Relaxed structures from a DFT study of amorphous W80O20; melt-quenched

They can include metastable forms, forms that only their symmetry keeps from distorting, and reference structures, such as a clean host or a free molecule. Many lattices were held, and may come from another functional. Learned potentials proposed many of the starting structures, and made any amorphous part.

A cell of the glass (28 O and 112 W atoms), relaxed in PBEsol with its volume free:
140
Lattice="12.6406 0 0 0 12.6406 0 0 0 12.6406" pbc="T T T"
W 5.306 9.708 0.024
O 11.015 0.447 0.054
W 11.785 11.146 0.123
W 3.376 7.585 0.208
O 8.921 4.97 0.504
W 0.748 8.411 0.598
W 10.491 9.047 0.63
W 4.431 12.199 0.632
W 1.116 5.606 0.787
O 0.001 3.866 0.904
W 6.677 1.47 0.981
W 3.9 2.158 0.981
W 10.795 4.672 1.129
O 4.728 6.356 1.085
W 9.185 6.891 1.266
O 6.658 4.729 1.43
W 3.45 4.878 1.399
W 7.12 11.65 1.358
W 1.308 2.469 1.493
O 9.989 2.882 1.772
O 7.244 7.345 1.879
O 0.877 0.745 1.989
W 9.031 1.214 1.969
W 2.824 9.774 1.982
O 11.688 11.646 2.105
W 8.324 4.005 2.213
W 7.723 9.351 2.222
W 5.176 7.923 2.277
W 11.91 6.998 2.438
W 9.762 11.171 2.417
W 5.522 3.482 2.525
W 2.658 0.054 2.579
W 12.4 9.816 2.584
W 2.287 7.168 2.737
W 5.139 10.539 2.731
O 1.452 11.018 2.765
O 11.597 5.024 2.917
W 5.107 0.726 3.215
O 0.866 2.973 3.442
W 2.964 2.797 3.547
W 10.176 8.498 3.495
O 5.811 6.319 3.707
W 9.711 5.543 3.753
W 1.121 5.024 3.858
W 7.76 7.155 3.851
W 7.442 1.939 3.982
W 7.371 11.882 4.028
W 3.99 5.342 4.125
W 10.059 0.655 4.248
O 12.156 0.248 4.34
W 6.827 4.678 4.548
W 0.832 8.274 4.465
W 3.739 8.696 4.506
O 11.053 2.391 4.665
W 1.161 11.597 4.693
W 6.587 9.373 4.76
W 9.36 10.658 4.977
W 5.031 2.836 5.103
W 9.278 3.297 5.149
O 12.198 4.883 5.108
W 0.713 1.792 5.188
W 4.631 11.165 5.163
W 3.032 0.66 5.519
W 11.548 9.506 5.681
O 9.931 5.351 5.83
W 2.355 6.524 5.798
W 11.788 6.686 5.779
W 5.625 7.064 5.768
W 6.007 0.521 5.986
W 2.799 3.897 6.23
W 11.57 12.111 6.163
O 10.281 7.867 6.293
W 2.327 10.161 6.32
W 8.753 0.418 6.609
W 7.942 5.632 6.57
W 8.248 8.299 6.552
W 11.172 1.998 6.765
W 7.233 2.812 6.825
W 0.212 4.465 6.928
W 5.238 4.815 7.084
W 7.07 10.968 7.059
W 5.031 9.12 7.19
W 4.538 1.957 7.525
O 1.271 9.073 7.6
W 9.744 10.695 7.615
W 1.173 12.371 7.621
W 1.457 2.301 7.747
W 9.932 4.291 7.661
W 4.212 11.672 7.779
W 0.748 7.054 7.898
W 12.309 10.241 8.152
W 3.537 6.376 8.279
W 10.681 8.213 8.268
W 6.262 7.052 8.528
O 3.513 8.462 8.491
W 8.974 2.021 8.727
W 6.43 0.618 8.827
W 11.172 0.203 8.851
W 8.745 6.393 8.918
W 11.666 3.082 9.053
W 3.852 3.676 9.125
W 7.199 4.166 9.147
W 8.194 9.131 9.112
W 2.23 10.01 9.164
W 2.998 0.805 9.343
W 1.485 4.594 9.304
W 11.534 5.938 9.415
W 6.057 10.262 9.65
W 8.505 11.995 9.641
O 1.387 8.129 9.7
W 0.612 1.618 10.246
O 5.478 3.698 10.345
W 4.14 8.48 10.428
W 10.478 10.461 10.387
W 0.529 11.647 10.383
W 9.663 4.189 10.482
W 4.116 11.477 10.554
W 4.158 5.676 10.815
W 12.427 8.81 10.775
W 1.686 6.576 10.949
W 9.718 7.738 10.922
W 6.449 7.564 11.041
W 10.398 1.458 11.082
W 4.917 1.702 11.097
W 7.839 1.883 11.16
O 7.688 3.885 11.213
W 12.412 4.249 11.431
W 6.52 12.173 11.491
W 2.596 3.575 11.665
O 5.998 5.813 11.719
W 7.963 9.703 11.852
W 2.428 0.565 12.012
W 2.378 10.152 12.033
O 10.695 3.343 12.087
O 0.986 2.08 12.189
W 11.618 6.666 12.179
O 8.138 7.556 12.175
W 5.877 3.896 12.384
O 1.06 11.772 12.415
W 9.199 12.033 12.414

A cell of the glass (28 O and 112 W atoms), relaxed in PBEsol with its volume free:
140
Lattice="12.6654 0 0 0 12.6654 0 0 0 12.6654" pbc="T T T"
O 9.102 7.69 0.092
W 8.067 9.567 0.174
O 12.624 9.881 0.203
W 3.328 11.093 0.225
W 1.489 5.572 0.293
W 1.279 8.364 0.434
W 8.848 5.702 0.501
W 1.921 0.638 0.578
O 6 9.377 0.758
O 2.926 6.932 0.956
W 9.186 2.709 1.243
W 0.906 2.998 1.193
W 11.288 4.746 1.196
W 4.332 8.351 1.223
W 6.217 1.47 1.295
O 4.807 4.752 1.323
O 11.08 11.622 1.306
W 3.739 3.065 1.381
W 0.644 11.268 1.743
O 12.11 1.67 1.782
W 6.682 3.993 1.809
W 7.776 12.214 1.836
W 12.327 7.13 2.082
O 10.972 8.723 2.105
O 8.333 6.663 2.3
O 8.359 9.159 2.273
W 10.445 0.586 2.368
O 5.402 7.018 2.425
W 5.311 10.608 2.37
W 3.591 0.046 2.522
W 9.843 10.528 2.53
W 2.668 9.908 2.665
W 1.057 4.855 2.928
W 2.166 7.327 2.855
W 8.981 4.872 3.032
W 11.207 3.095 3.088
W 4.651 5.147 3.313
W 0.695 1.069 3.37
W 8.06 2.065 3.386
W 9.516 7.912 3.547
W 5.23 2.321 3.638
W 12.415 9.37 3.67
W 2.546 2.923 3.803
W 6.969 6.943 3.827
W 7.183 9.831 3.884
W 11.175 5.677 4.016
W 4.578 8.161 3.973
W 6.089 12.585 4.017
W 11.737 11.802 4.347
W 8.912 12.378 4.404
W 1.704 11.483 4.488
W 6.903 4.289 4.609
W 0.709 6.689 5.014
W 3.272 0.834 5.067
W 11.118 1.508 5.121
W 4.346 10.934 5.122
O 9.018 1.648 5.157
W 0.224 3.666 5.221
W 2.915 5.135 5.197
W 2.261 9.034 5.241
W 9.997 10.239 5.38
W 9.547 3.716 5.557
W 8.908 6.121 5.742
W 11.193 8.036 5.775
W 4.759 3.341 5.964
W 5.621 6.173 6.025
W 8.186 8.559 5.953
W 7.18 1.815 6.111
W 7.203 11.352 6.13
W 0.626 0.618 6.329
W 5.48 8.831 6.286
W 0.298 10.518 6.539
W 11.412 5.594 6.721
W 3.172 7.158 6.696
W 2.252 2.763 6.818
W 5.068 0.555 6.954
O 10.525 1.636 7.141
W 10.274 12.208 7.106
W 7.208 4.34 7.29
W 1.287 5.375 7.318
W 11.959 3.107 7.519
W 0.494 7.919 7.592
W 2.707 12.251 7.725
W 3.028 9.529 7.753
W 7.441 7.173 7.888
W 4.142 4.82 8.096
W 8.422 10.148 8.103
W 5.472 10.659 8.109
W 8.974 2.249 8.168
W 10.097 7.65 8.166
W 11.239 9.983 8.342
W 7.438 0.132 8.414
W 9.442 4.987 8.48
W 6.058 2.578 8.739
W 12.566 12.195 8.774
W 4.789 7.436 8.857
W 0.966 1.793 9.023
W 3.646 2.092 8.986
W 1.664 4.185 9.392
W 11.877 5.661 9.374
W 2.249 7.03 9.515
W 1.34 10.062 9.535
O 9.135 3.448 9.664
W 6.569 5.598 9.657
O 8.679 1.056 9.837
W 9.832 12.077 9.758
W 5.056 12.558 9.833
W 7.08 8.445 10.079
W 12.104 8.176 10.183
W 4.265 9.908 10.335
W 2.378 0.019 10.433
O 6.756 2.622 10.537
W 9.598 9.536 10.452
W 7.254 10.99 10.492
W 3.981 4.804 10.735
W 9.413 6.856 10.671
O 5.206 8.255 10.78
O 1.369 8.381 10.869
O 2.503 10.77 11.039
O 11.131 2.445 11.124
W 11.928 10.906 11.067
W 12.455 1.056 11.184
O 7.415 6.774 11.152
W 9.909 4.129 11.304
O 2.778 6.195 11.314
W 12.502 3.836 11.352
O 5.801 4.907 11.428
W 7.304 0.872 11.515
W 2.254 2.74 11.458
O 10.771 12.628 11.488
O 8.796 2.454 11.981
O 4.174 3.15 12.022
W 11.829 6.339 12.047
W 4.365 1.063 12.095
W 7.282 3.813 12.092
O 3.318 9.079 12.383
O 0.379 12.232 12.451
W 10.923 8.719 12.616
W 5.898 11.42 12.58
W 9.43 11.585 12.625

A cell of the glass (28 O and 112 W atoms), relaxed in PBEsol with its volume free:
140
Lattice="12.6737 0 0 0 12.6737 0 0 0 12.6737" pbc="T T T"
W 4.418 3.457 0.047
O 8.162 8.301 0.133
O 2.293 12.635 0.202
W 4.198 0.625 0.366
O 9.798 6.502 0.485
W 10.918 8.229 0.583
W 1.714 4.818 0.734
W 2.736 9.643 0.699
W 8.485 10.129 0.746
W 11.23 11.063 0.711
O 1.364 2.842 0.828
W 6.939 7.017 1.021
W 11.271 1.131 1.105
W 6.792 12.531 1.211
W 8.545 2.077 1.569
W 6.677 4.459 1.639
W 4.455 5.759 1.619
O 3.959 2.21 1.735
W 10.678 3.569 1.675
W 1.504 11.639 1.788
W 2.45 7.268 1.916
O 0.386 0.774 1.997
W 0.179 9.102 2.135
W 5.071 8.636 2.213
W 12.611 5.967 2.301
W 4.517 11.49 2.343
W 9.366 12.244 2.337
W 9.625 5.851 2.447
W 5.846 2.076 2.483
W 0.517 2.796 2.609
O 8.212 7.275 2.55
O 2.874 0.16 2.811
W 10.224 9.695 2.86
W 11.99 11.958 3.077
W 7.279 10.853 3.176
W 2.737 9.596 3.262
W 2.169 4.886 3.505
W 8.189 3.804 3.603
O 6.598 8.888 3.558
W 6.63 6.614 3.697
W 10.353 1.749 3.778
W 3.294 2.13 3.751
W 5.007 4.512 3.84
O 1.271 1.667 4.04
W 11.247 7.338 4.008
W 11.447 4.171 4.136
W 7.862 0.862 4.231
W 3.921 7.079 4.279
W 1.283 7.61 4.263
O 9.779 8.545 4.268
W 5.46 12.671 4.507
W 2.82 11.836 4.606
W 5.176 9.92 4.663
O 11.549 0.463 4.78
W 0.142 10.209 4.862
W 10.009 11.669 4.94
W 5.885 2.683 5.24
O 8.049 6.743 5.171
W 9.837 5.665 5.436
W 1.048 2.962 5.491
O 0.927 12.028 5.492
W 0.253 5.713 5.693
W 2.742 9.43 5.821
O 9.056 10.104 5.78
W 9.221 3.004 5.879
W 3.131 4.287 5.923
W 7.129 4.916 5.916
O 6.637 9.195 6.019
W 7.307 11.112 5.984
W 3.665 1.293 6.226
O 11.428 10.772 6.254
W 4.98 6.116 6.523
W 11.511 1.351 6.655
W 0.348 8.202 6.657
W 6.373 0.889 6.94
W 2.627 6.978 6.921
W 9.003 0.601 7.04
W 11.517 3.9 7.08
W 7.893 7.206 7.095
W 4.422 11.391 7.06
W 5.061 8.663 7.151
W 1.839 11.947 7.188
W 9.807 10.863 7.434
W 4.798 3.35 7.727
O 11.327 8.493 7.737
W 1.848 2.079 7.887
W 7.368 3.11 7.903
W 9.22 5.103 7.935
O 7.939 10.288 7.918
O 0.318 0.749 7.975
W 1.08 4.54 8.089
W 11.65 6.457 8.277
W 2.527 9.5 8.339
O 8.903 8.155 8.507
O 0.985 10.868 8.565
W 6.793 11.758 8.645
W 9.853 2.496 8.716
W 6.388 5.8 8.779
W 4.294 0.785 8.942
W 3.408 5.182 8.86
W 7.032 8.722 9.021
W 12.554 9.263 9.106
O 10.778 10.689 9.165
W 1.576 7.145 9.406
W 12.284 2.177 9.587
W 4.537 7.548 9.562
W 4.844 10.446 9.737
W 10.118 12.643 9.741
O 2.511 0.813 9.838
W 7.752 1.265 9.818
W 8.956 6.705 9.906
W 5.534 3.221 10.139
W 10.935 4.595 10.123
W 2.729 2.944 10.302
W 8.09 4.107 10.271
O 8.277 9.637 10.412
W 0.862 4.969 10.691
W 11.777 7.39 10.74
W 2.733 9.149 10.846
O 0.866 11.775 10.936
W 5.652 0.383 11.095
W 2.881 11.838 11.12
O 10.005 8.102 11.203
W 10.258 10.155 11.188
W 7.431 11.199 11.216
W 11.97 0.138 11.409
W 3.365 5.522 11.466
W 6.647 8.493 11.475
W 9.959 2.545 11.626
W 6.1 5.518 11.604
W 0.366 10.048 11.93
O 3.122 2.126 12.039
W 12.593 2.922 12.125
W 9.127 0.102 12.307
W 6.903 2.516 12.275
W 4.397 7.733 12.447
W 1.02 7.369 12.469
W 5.082 10.58 12.512
W 8.745 4.808 12.629
W 11.506 5.414 12.641
